Relaxed surfaces of W6Ti4O25 (Cmcm)

Miller indices refer to the conventional cell with roughly a = 6.9 Å, b = 12.3 Å, c = 28.1 Å. A slab's termination, or an adsorbate's site, needn't be the most stable one. Unless it was free, the lattice is the bulk crystal's, which may come from another functional.

A (110) slab with NH3 added as an adsorbate (3 H, 1 N, 100 O, 16 Ti and 24 W atoms), relaxed in r2SCAN+U with the first 40 atoms held:
144
Lattice="7.1021 0 0 0 27.9573 0 0 0 28.0308" pbc="T T F"
O 3.135 4.157 6.237
O 3.159 9.826 6.235
O 3.138 15.427 6.31
O 3.081 20.947 6.3
O 3.126 26.482 6.301
W 3.043 4.125 7.937
W 3.035 9.871 7.932
W 3.048 15.401 8.009
W 2.987 20.97 7.999
W 3.049 26.546 8
O 2.096 11.323 8.429
O 2.172 0.082 8.5
O 2.118 2.675 8.463
O 2.274 5.647 8.521
O 2.26 8.351 8.513
O 2.176 13.916 8.536
O 2.101 22.46 8.522
O 4.721 4.039 8.617
O 4.699 9.963 8.643
O 2.211 16.883 8.58
O 2.104 19.496 8.562
O 2.224 25.074 8.608
O 4.724 15.378 8.709
O 4.661 20.976 8.679
O 4.731 26.589 8.685
W 0.915 6.995 9.27
Ti 1.023 1.361 9.476
Ti 1.019 12.617 9.481
Ti 1.004 18.172 9.52
Ti 1.003 23.763 9.505
O 6.856 5.557 9.563
O 6.84 8.42 9.558
O 6.889 25.128 9.628
O 6.926 0.009 9.681
O 6.915 2.715 9.68
O 6.919 11.256 9.694
O 6.908 13.958 9.676
O 6.905 16.794 9.662
O 6.897 19.497 9.835
O 6.909 22.424 9.831
Ti 5.884 4.117 10.126
Ti 5.879 9.863 10.144
Ti 5.923 15.386 10.183
Ti 5.93 26.545 10.182
W 5.842 20.966 10.339
O 2.035 6.986 10.919
O 4.574 5.549 11.015
O 4.564 8.439 11.013
O 1.968 1.372 11.107
O 4.501 2.829 11.062
O 4.525 11.16 11.14
O 1.972 12.591 11.108
O 4.534 16.752 11.141
O 4.458 22.315 11.147
O 4.524 25.192 11.139
O 4.539 27.919 11.144
O 4.527 14.027 11.154
O 1.948 18.123 11.177
O 4.456 19.635 11.185
O 1.949 23.8 11.173
W 3.724 6.992 11.559
W 3.7 1.4 11.687
W 3.694 12.594 11.722
W 3.67 23.787 11.742
W 3.668 18.147 11.751
O 6.752 4.148 12.007
O 6.776 9.806 12.003
O 6.763 15.39 12.045
O 6.765 26.533 12.058
O 6.786 20.97 12.185
O 3.651 6.999 13.337
O 3.717 1.484 13.452
O 3.672 12.572 13.49
O 3.654 18.104 13.514
O 3.699 23.762 13.511
W 6.795 4.253 13.767
W 6.791 9.886 13.767
W 6.739 15.44 13.814
W 6.76 26.636 13.834
W 6.686 21.007 13.959
O 6.035 0.207 14.329
O 1.426 4.191 14.309
O 6.09 5.803 14.269
O 1.411 9.827 14.339
O 6.012 11.362 14.303
O 6.01 16.948 14.348
O 5.913 8.485 14.408
O 5.801 14.092 14.422
O 1.357 15.331 14.426
O 5.875 2.933 14.466
O 5.686 19.675 14.517
O 6.003 22.552 14.479
O 5.83 25.288 14.501
O 1.351 26.557 14.452
O 1.254 20.796 14.607
W 4.629 7.022 15.169
Ti 4.547 1.444 15.3
Ti 4.528 12.595 15.347
Ti 4.528 18.106 15.378
Ti 4.57 23.85 15.367
O 3.702 5.437 15.625
O 3.456 8.362 15.729
O 3.661 27.863 15.667
O 3.702 11.06 15.847
O 3.653 16.576 15.827
O 3.444 2.738 15.896
O 3.398 13.881 15.872
O 3.725 22.275 15.919
O 3.399 25.103 15.861
Ti 2.383 4.241 15.963
Ti 2.372 9.821 15.999
Ti 2.321 15.363 16.046
O 3.431 19.413 15.958
Ti 2.409 26.635 16.124
W 2.422 20.993 16.212
O 1.226 0.19 16.738
O 1.388 5.713 16.841
O 5.85 7.037 16.806
O 1.227 11.301 16.758
O 5.756 12.689 16.802
O 1.158 22.523 16.779
O 5.679 1.432 16.852
O 1.031 3.125 16.95
O 1.272 16.856 16.872
O 5.732 18.127 16.869
O 5.653 23.938 16.945
O 1.218 8.671 17.097
O 1.031 25.475 17.06
O 1.149 14.251 17.175
O 1.007 19.829 17.15
W 0.302 1.551 17.427
W 0.417 7.089 17.495
W 0.334 12.665 17.497
W 0.28 23.915 17.507
W 0.305 18.21 17.551
N 3.197 26.751 18.197
H 3.848 27.523 18.298
H 3.685 25.896 18.449
H 2.443 26.887 18.864
O 0.338 1.393 19.13
O 0.315 6.936 19.187
O 0.242 12.424 19.179
O 0.213 18.053 19.245
O 0.301 23.788 19.211

A (110) slab with NH3 added as an adsorbate (3 H, 1 N, 100 O, 16 Ti and 24 W atoms), relaxed in r2SCAN+U with the first 40 atoms held:
144
Lattice="7.1021 0 0 0 27.9573 0 0 0 28.0308" pbc="T T F"
O 3.135 4.157 6.237
O 3.159 9.826 6.235
O 3.138 15.427 6.31
O 3.081 20.947 6.3
O 3.126 26.482 6.301
W 3.043 4.125 7.937
W 3.035 9.871 7.932
W 3.048 15.401 8.009
W 2.987 20.97 7.999
W 3.049 26.546 8
O 2.096 11.323 8.429
O 2.172 0.082 8.5
O 2.118 2.675 8.463
O 2.274 5.647 8.521
O 2.26 8.351 8.513
O 2.176 13.916 8.536
O 2.101 22.46 8.522
O 4.721 4.039 8.617
O 4.699 9.963 8.643
O 2.211 16.883 8.58
O 2.104 19.496 8.562
O 2.224 25.074 8.608
O 4.724 15.378 8.709
O 4.661 20.976 8.679
O 4.731 26.589 8.685
W 0.915 6.995 9.27
Ti 1.023 1.361 9.476
Ti 1.019 12.617 9.481
Ti 1.004 18.172 9.52
Ti 1.003 23.763 9.505
O 6.856 5.557 9.563
O 6.84 8.42 9.558
O 6.889 25.128 9.628
O 6.926 0.009 9.681
O 6.915 2.715 9.68
O 6.919 11.256 9.694
O 6.908 13.958 9.676
O 6.905 16.794 9.662
O 6.897 19.497 9.835
O 6.909 22.424 9.831
Ti 5.885 4.119 10.131
Ti 5.879 9.863 10.144
Ti 5.922 15.384 10.186
Ti 5.923 26.547 10.165
W 5.845 20.966 10.345
O 2.035 6.983 10.922
O 4.573 5.546 11.01
O 4.562 8.437 11.014
O 1.973 1.371 11.105
O 4.513 2.827 11.106
O 4.526 11.16 11.13
O 1.972 12.59 11.108
O 4.52 16.758 11.116
O 4.508 25.191 11.103
O 4.54 27.917 11.147
O 4.527 14.027 11.154
O 1.945 18.132 11.185
O 4.456 19.637 11.183
O 4.464 22.315 11.171
O 1.942 23.795 11.174
W 3.725 6.988 11.559
W 3.699 1.393 11.706
W 3.696 12.591 11.719
W 3.67 18.149 11.749
W 3.666 23.795 11.734
O 6.775 4.164 11.999
O 6.778 9.795 12
O 6.733 26.499 12.041
O 6.735 15.423 12.054
O 6.799 20.966 12.198
O 3.657 6.985 13.336
O 3.685 1.433 13.474
O 3.684 12.555 13.485
O 3.703 18.099 13.513
O 3.687 23.831 13.503
W 6.794 4.228 13.762
W 6.799 9.858 13.765
W 6.747 15.427 13.826
W 6.74 26.624 13.807
W 6.725 21.021 13.974
O 5.989 0.175 14.292
O 1.413 4.148 14.337
O 6.082 5.767 14.289
O 1.419 9.812 14.334
O 6.013 11.326 14.312
O 5.86 2.897 14.413
O 5.931 8.448 14.4
O 5.836 14.049 14.412
O 1.38 15.308 14.39
O 6.018 16.907 14.429
O 1.374 26.603 14.377
O 5.952 22.524 14.471
O 5.853 25.278 14.507
O 5.799 19.654 14.573
O 1.307 20.936 14.653
W 4.63 7 15.173
Ti 4.54 1.421 15.331
Ti 4.552 12.568 15.342
Ti 4.501 18.14 15.401
Ti 4.509 23.83 15.366
O 3.677 5.441 15.639
O 3.471 8.358 15.72
O 3.704 11.05 15.848
O 3.431 13.87 15.845
O 3.643 27.869 15.763
O 3.475 2.747 15.909
O 3.616 16.59 15.883
O 3.428 19.416 15.921
O 3.599 22.334 15.853
O 3.391 25.169 15.894
Ti 2.377 4.218 15.989
Ti 2.379 9.803 15.997
Ti 2.34 15.333 16.018
Ti 2.327 26.633 16.006
W 2.349 21.013 16.356
O 5.759 1.415 16.794
O 5.838 7.024 16.817
O 1.234 11.267 16.778
O 5.774 12.674 16.803
O 1.158 16.785 16.81
O 1.295 0.117 16.914
O 1.361 5.677 16.862
O 5.63 23.875 16.928
O 1.084 3.075 17.001
O 5.676 18.192 16.969
O 1.141 22.559 16.977
O 1.221 8.64 17.077
O 1.048 25.493 17.058
O 1.189 14.212 17.173
O 1.09 19.723 17.255
W 0.331 1.517 17.497
W 0.408 7.071 17.502
W 0.351 12.643 17.504
W 0.273 18.125 17.581
W 0.228 23.978 17.572
N 3.371 20.995 18.327
H 3.964 20.171 18.406
H 3.966 21.814 18.419
H 2.725 20.991 19.112
O 0.236 1.461 19.196
O 0.31 6.945 19.196
O 0.252 12.419 19.189
O 0.251 17.895 19.273
O 0.177 23.898 19.279

A (110) slab with NH3 added as an adsorbate (3 H, 1 N, 100 O, 16 Ti and 24 W atoms), relaxed in r2SCAN+U with the first 40 atoms held:
144
Lattice="7.1021 0 0 0 27.9573 0 0 0 28.0308" pbc="T T F"
O 3.135 4.157 6.237
O 3.159 9.826 6.235
O 3.138 15.427 6.31
O 3.081 20.947 6.3
O 3.126 26.482 6.301
W 3.043 4.125 7.937
W 3.035 9.871 7.932
W 3.048 15.401 8.009
W 2.987 20.97 7.999
W 3.049 26.546 8
O 2.096 11.323 8.429
O 2.172 0.082 8.5
O 2.118 2.675 8.463
O 2.274 5.647 8.521
O 2.26 8.351 8.513
O 2.176 13.916 8.536
O 2.101 22.46 8.522
O 4.721 4.039 8.617
O 4.699 9.963 8.643
O 2.211 16.883 8.58
O 2.104 19.496 8.562
O 2.224 25.074 8.608
O 4.724 15.378 8.709
O 4.661 20.976 8.679
O 4.731 26.589 8.685
W 0.915 6.995 9.27
Ti 1.023 1.361 9.476
Ti 1.019 12.617 9.481
Ti 1.004 18.172 9.52
Ti 1.003 23.763 9.505
O 6.856 5.557 9.563
O 6.84 8.42 9.558
O 6.889 25.128 9.628
O 6.926 0.009 9.681
O 6.915 2.715 9.68
O 6.919 11.256 9.694
O 6.908 13.958 9.676
O 6.905 16.794 9.662
O 6.897 19.497 9.835
O 6.909 22.424 9.831
Ti 5.885 4.117 10.131
Ti 5.879 9.863 10.144
Ti 5.922 15.387 10.183
Ti 5.922 26.543 10.164
W 5.847 20.967 10.351
O 2.035 6.988 10.919
O 4.573 5.547 11.009
O 4.565 8.438 11.016
O 1.974 1.371 11.105
O 4.513 2.828 11.104
O 4.524 11.16 11.135
O 1.972 12.592 11.109
O 4.523 16.753 11.118
O 4.505 25.195 11.072
O 4.543 27.919 11.149
O 4.529 14.026 11.159
O 1.945 18.127 11.181
O 4.456 19.634 11.185
O 4.469 22.316 11.185
O 1.942 23.798 11.17
W 3.725 6.988 11.558
W 3.7 1.393 11.706
W 3.695 12.591 11.722
W 3.668 18.146 11.744
W 3.668 23.804 11.724
O 6.773 4.16 12.002
O 6.774 9.802 12.005
O 6.733 26.484 12.045
O 6.742 15.418 12.057
O 6.804 20.952 12.201
O 3.657 6.984 13.335
O 3.69 1.435 13.474
O 3.676 12.56 13.49
O 3.679 18.091 13.508
O 3.692 23.888 13.487
W 6.796 4.211 13.766
W 6.792 9.849 13.77
W 6.739 15.417 13.827
W 6.75 26.6 13.812
W 6.704 21.003 13.981
O 5.981 0.14 14.304
O 1.418 4.144 14.338
O 6.067 5.737 14.305
O 1.412 9.816 14.342
O 5.985 11.301 14.334
O 5.88 2.864 14.41
O 5.944 8.42 14.392
O 5.843 14.027 14.405
O 1.369 15.321 14.41
O 5.988 16.887 14.428
O 1.388 26.594 14.381
O 5.915 22.508 14.473
O 5.886 25.243 14.512
O 5.767 19.621 14.558
O 1.253 20.94 14.671
W 4.626 6.994 15.172
Ti 4.546 1.409 15.326
Ti 4.534 12.573 15.345
Ti 4.496 18.132 15.378
Ti 4.504 23.812 15.358
O 3.647 5.455 15.647
O 3.489 8.379 15.71
O 3.439 13.909 15.848
O 3.537 22.362 15.806
O 3.608 27.877 15.754
O 3.512 2.757 15.91
O 3.661 11.079 15.865
O 3.595 16.622 15.87
O 3.396 19.435 15.923
O 3.449 25.174 15.93
Ti 2.377 4.2 15.992
Ti 2.368 9.794 16.004
Ti 2.322 15.343 16.035
Ti 2.331 26.609 16.012
W 2.384 20.978 16.411
O 5.764 1.366 16.794
O 5.832 7.006 16.819
O 1.195 11.226 16.808
O 5.752 12.666 16.81
O 1.337 5.616 16.903
O 1.169 16.775 16.879
O 5.657 18.167 16.942
O 5.648 23.796 16.942
O 1.289 0.029 16.983
O 1.098 2.996 16.963
O 1.049 25.395 16.99
O 1.231 8.589 17.062
O 1.174 14.184 17.148
O 1.134 22.424 17.137
O 1.024 19.721 17.283
W 0.332 1.464 17.504
W 0.399 7.038 17.51
W 0.327 12.626 17.51
W 0.239 18.122 17.602
W 0.23 23.917 17.594
N 3.515 21.019 18.312
H 4.129 21.829 18.345
H 4.097 20.189 18.399
H 2.913 21.056 19.129
O 0.222 1.47 19.203
O 0.291 6.946 19.205
O 0.229 12.433 19.198
O 0.14 17.917 19.296
O 0.134 23.969 19.3

A (110) slab (100 O, 16 Ti and 24 W atoms), relaxed in r2SCAN+U with the first 40 atoms held:
140
Lattice="7.1021 0 0 0 27.9573 0 0 0 28.0308" pbc="T T F"
O 3.135 4.157 6.237
O 3.159 9.826 6.235
O 3.138 15.427 6.31
O 3.081 20.947 6.3
O 3.126 26.482 6.301
W 3.043 4.125 7.937
W 3.035 9.871 7.932
W 3.048 15.401 8.009
W 2.987 20.97 7.999
W 3.049 26.546 8
O 2.096 11.323 8.429
O 2.172 0.082 8.5
O 2.118 2.675 8.463
O 2.274 5.647 8.521
O 2.26 8.351 8.513
O 2.176 13.916 8.536
O 2.101 22.46 8.522
O 4.721 4.039 8.617
O 4.699 9.963 8.643
O 2.211 16.883 8.58
O 2.104 19.496 8.562
O 2.224 25.074 8.608
O 4.724 15.378 8.709
O 4.661 20.976 8.679
O 4.731 26.589 8.685
W 0.915 6.995 9.27
Ti 1.023 1.361 9.476
Ti 1.019 12.617 9.481
Ti 1.004 18.172 9.52
Ti 1.003 23.763 9.505
O 6.856 5.557 9.563
O 6.84 8.42 9.558
O 6.889 25.128 9.628
O 6.926 0.009 9.681
O 6.915 2.715 9.68
O 6.919 11.256 9.694
O 6.908 13.958 9.676
O 6.905 16.794 9.662
O 6.897 19.497 9.835
O 6.909 22.424 9.831
Ti 5.885 4.119 10.132
Ti 5.878 9.864 10.145
Ti 5.923 15.385 10.184
Ti 5.924 26.546 10.165
W 5.844 20.966 10.34
O 2.033 6.983 10.919
O 4.571 5.544 11.013
O 4.561 8.436 11.013
O 1.975 1.371 11.106
O 4.517 2.823 11.116
O 4.525 11.161 11.142
O 1.971 12.591 11.109
O 4.525 14.028 11.148
O 4.537 16.754 11.141
O 4.537 27.913 11.137
O 1.949 18.124 11.177
O 4.457 19.637 11.181
O 4.463 22.317 11.157
O 1.958 23.806 11.173
O 4.539 25.191 11.164
W 3.722 6.988 11.559
W 3.7 1.386 11.707
W 3.694 12.596 11.721
W 3.671 18.149 11.75
W 3.676 23.785 11.758
O 6.77 4.172 12.002
O 6.769 9.802 12.004
O 6.765 15.383 12.045
O 6.783 26.561 12.026
O 6.803 20.972 12.181
O 3.647 6.991 13.336
O 3.691 1.401 13.477
O 3.675 12.584 13.489
O 3.668 18.116 13.512
O 3.699 23.751 13.528
W 6.778 4.239 13.765
W 6.781 9.874 13.769
W 6.749 15.435 13.814
W 6.767 26.638 13.791
W 6.716 21.012 13.956
O 6.023 0.181 14.312
O 1.396 4.156 14.344
O 6.067 5.779 14.29
O 1.399 9.828 14.341
O 5.997 11.345 14.31
O 6.016 16.94 14.347
O 5.842 2.906 14.413
O 5.911 8.464 14.407
O 5.824 14.081 14.429
O 1.371 15.345 14.416
O 5.848 25.279 14.418
O 1.39 26.553 14.394
O 5.734 19.665 14.513
O 6.005 22.545 14.47
O 1.29 20.834 14.6
W 4.613 7.016 15.175
Ti 4.541 1.431 15.333
Ti 4.527 12.596 15.35
Ti 4.551 18.114 15.377
Ti 4.606 23.862 15.384
O 3.668 5.443 15.641
O 3.451 8.37 15.725
O 3.683 11.069 15.841
O 3.662 16.593 15.82
O 3.445 25.135 15.848
O 3.677 27.847 15.796
O 3.454 2.737 15.886
O 3.411 13.897 15.875
O 3.467 19.438 15.948
Ti 2.366 4.23 15.989
Ti 2.36 9.822 16.002
Ti 2.332 15.377 16.04
O 3.779 22.3 15.993
Ti 2.361 26.627 16.012
W 2.461 21.016 16.211
O 1.256 0.123 16.793
O 5.744 1.462 16.804
O 1.341 5.689 16.843
O 5.819 7.037 16.821
O 1.22 11.294 16.774
O 5.747 12.677 16.81
O 1.209 22.564 16.774
O 1.295 16.87 16.88
O 5.756 18.135 16.865
O 5.785 24.035 16.869
O 1.097 3.08 17.022
O 1.201 8.655 17.078
O 1.134 14.256 17.137
O 1.031 19.85 17.121
O 1.237 25.507 17.192
W 0.334 1.512 17.468
W 0.393 7.083 17.497
W 0.33 12.672 17.494
W 0.331 18.234 17.543
W 0.374 23.957 17.535
O 0.282 1.381 19.163
O 0.303 6.946 19.19
O 0.25 12.462 19.18
O 0.243 18.095 19.237
O 0.296 23.721 19.218
